Relaxed point defects in GeSi4 (P41212)

Each is one defect in a periodic cell, named by the atoms that it adds and removes. Nearby atoms may have rearranged, and its site needn't be the most stable one. Unless it was free, the lattice is the bulk crystal's, which may come from another functional.

One interstitial Si atom (Ge24Si97, charge +2), loosely relaxed in r2SCAN+rVV10:
121
Lattice="-8.9118 8.9118 -5.2734 8.9118 8.9118 -5.2734 0 -8.9118 -10.5468" pbc="T T T"
Ge 1.83 7.081 -19.802
Si -0.208 10.241 -18.896
Si 1.255 5.029 -18.698
Ge -2.669 6.265 -18.467
Si 1.339 8.699 -18.047
Si 3.127 4.23 -17.57
Si -0.612 5.614 -17.426
Si -4.254 5.786 -16.712
Si 0.176 7.518 -16.292
Si -1.24 3.841 -16.054
Ge 2.658 2.64 -15.819
Ge -6.272 2.652 -15.832
Si 3.883 7.668 -15.604
Si -1.326 0.194 -15.393
Si 7.581 0.208 -15.395
Si -1.357 9.107 -15.398
Si 1.341 9.486 -15.234
Si -3.116 4.67 -14.95
Si 5.79 4.666 -14.933
Si 0.585 3.19 -14.751
Si 0.575 12.176 -14.733
Ge 1.813 -1.814 -14.505
Ge 1.823 7 -14.495
Si -3.213 -0.596 -14.277
Si 5.693 -0.582 -14.278
Si -3.24 8.314 -14.238
Si -4.664 3.135 -14.103
Si 4.254 3.12 -14.073
Si -0.2 1.309 -13.618
Si -0.287 10.287 -13.551
Si 1.232 -3.874 -13.421
Si 1.204 4.957 -13.363
Ge -2.638 -2.653 -13.19
Ge -2.641 6.249 -13.192
Si 5.044 1.228 -12.951
Si -3.81 1.266 -12.995
Si 1.345 -0.22 -12.757
Si 1.314 8.68 -12.725
Si -5.772 4.325 -12.372
Si 3.118 -4.664 -12.303
Si 3.139 4.226 -12.288
Si -0.581 -3.223 -12.101
Si -0.602 5.686 -12.09
Si -0.591 14.608 -12.111
Ge -1.779 1.812 -11.866
Ge 7.112 1.805 -11.875
Ge -1.89 10.741 -11.778
Si -5.638 0.613 -11.682
Si 3.227 0.58 -11.632
Si 3.224 9.495 -11.637
Si -4.24 -3.14 -11.455
Si -4.232 5.81 -11.436
Si 4.662 5.786 -11.438
Si 0.208 -1.329 -10.988
Si 0.212 16.494 -10.983
Si 0.169 7.557 -10.937
Si -1.24 -5.043 -10.791
Si -1.232 3.866 -10.767
Si 7.666 3.877 -10.796
Si -1.229 12.811 -10.764
Ge -6.17 2.779 -10.576
Ge 2.65 2.635 -10.54
Ge 2.651 11.556 -10.546
Si 3.866 -1.24 -10.317
Si -5.039 7.688 -10.313
Si 3.861 7.669 -10.318
Si -1.329 0.21 -10.122
Si -1.348 9.12 -10.082
Si -3.115 4.681 -9.661
Si 5.784 4.664 -9.658
Si -3.136 13.579 -9.666
Si 0.581 -5.692 -9.472
Si 0.591 3.218 -9.459
Si 0.586 12.124 -9.467
Ge 1.799 -1.793 -9.233
Ge -7.102 7.119 -9.236
Ge 1.806 7.104 -9.219
Si -3.218 -0.579 -9.001
Si -3.238 8.329 -8.974
Si 5.684 8.329 -9.003
Si -4.631 3.148 -8.759
Si 4.244 3.126 -8.798
Si -4.671 12.038 -8.801
Si 4.253 12.029 -8.8
Si -0.213 1.332 -8.343
Si -0.206 10.246 -8.327
Si 1.21 -3.86 -8.172
Si 1.234 5.035 -8.142
Si -7.653 5.067 -8.128
Ge -2.657 -2.649 -7.914
Ge -2.642 6.266 -7.905
Ge 6.258 6.265 -7.918
Si -3.866 1.229 -7.677
Si 5.013 1.234 -7.676
Si 5.04 10.14 -7.677
Si -3.882 10.155 -7.671
Si 1.322 -0.21 -7.478
Si -7.582 8.707 -7.484
Si 1.335 8.703 -7.476
Si 3.123 4.245 -7.025
Si -5.784 4.252 -7.004
Si -0.589 -3.211 -6.836
Si -0.583 5.689 -6.827
Ge -1.803 1.804 -6.591
Ge -1.815 10.697 -6.589
Si -5.699 9.499 -6.36
Si 3.226 9.489 -6.358
Si 3.201 0.588 -6.349
Si -4.237 5.787 -6.157
Si 4.662 5.787 -6.172
Si 0.202 -1.331 -5.702
Si 0.217 7.574 -5.706
Si -1.235 3.871 -5.512
Ge 2.642 2.655 -5.272
Si -5.028 7.685 -5.052
Si 3.872 7.671 -5.043
Si -1.339 0.207 -4.843
Si -3.119 4.661 -4.386
Si 0.58 3.222 -4.192
Si -0.213 1.332 -3.074
Ge -1.806 1.801 -1.326
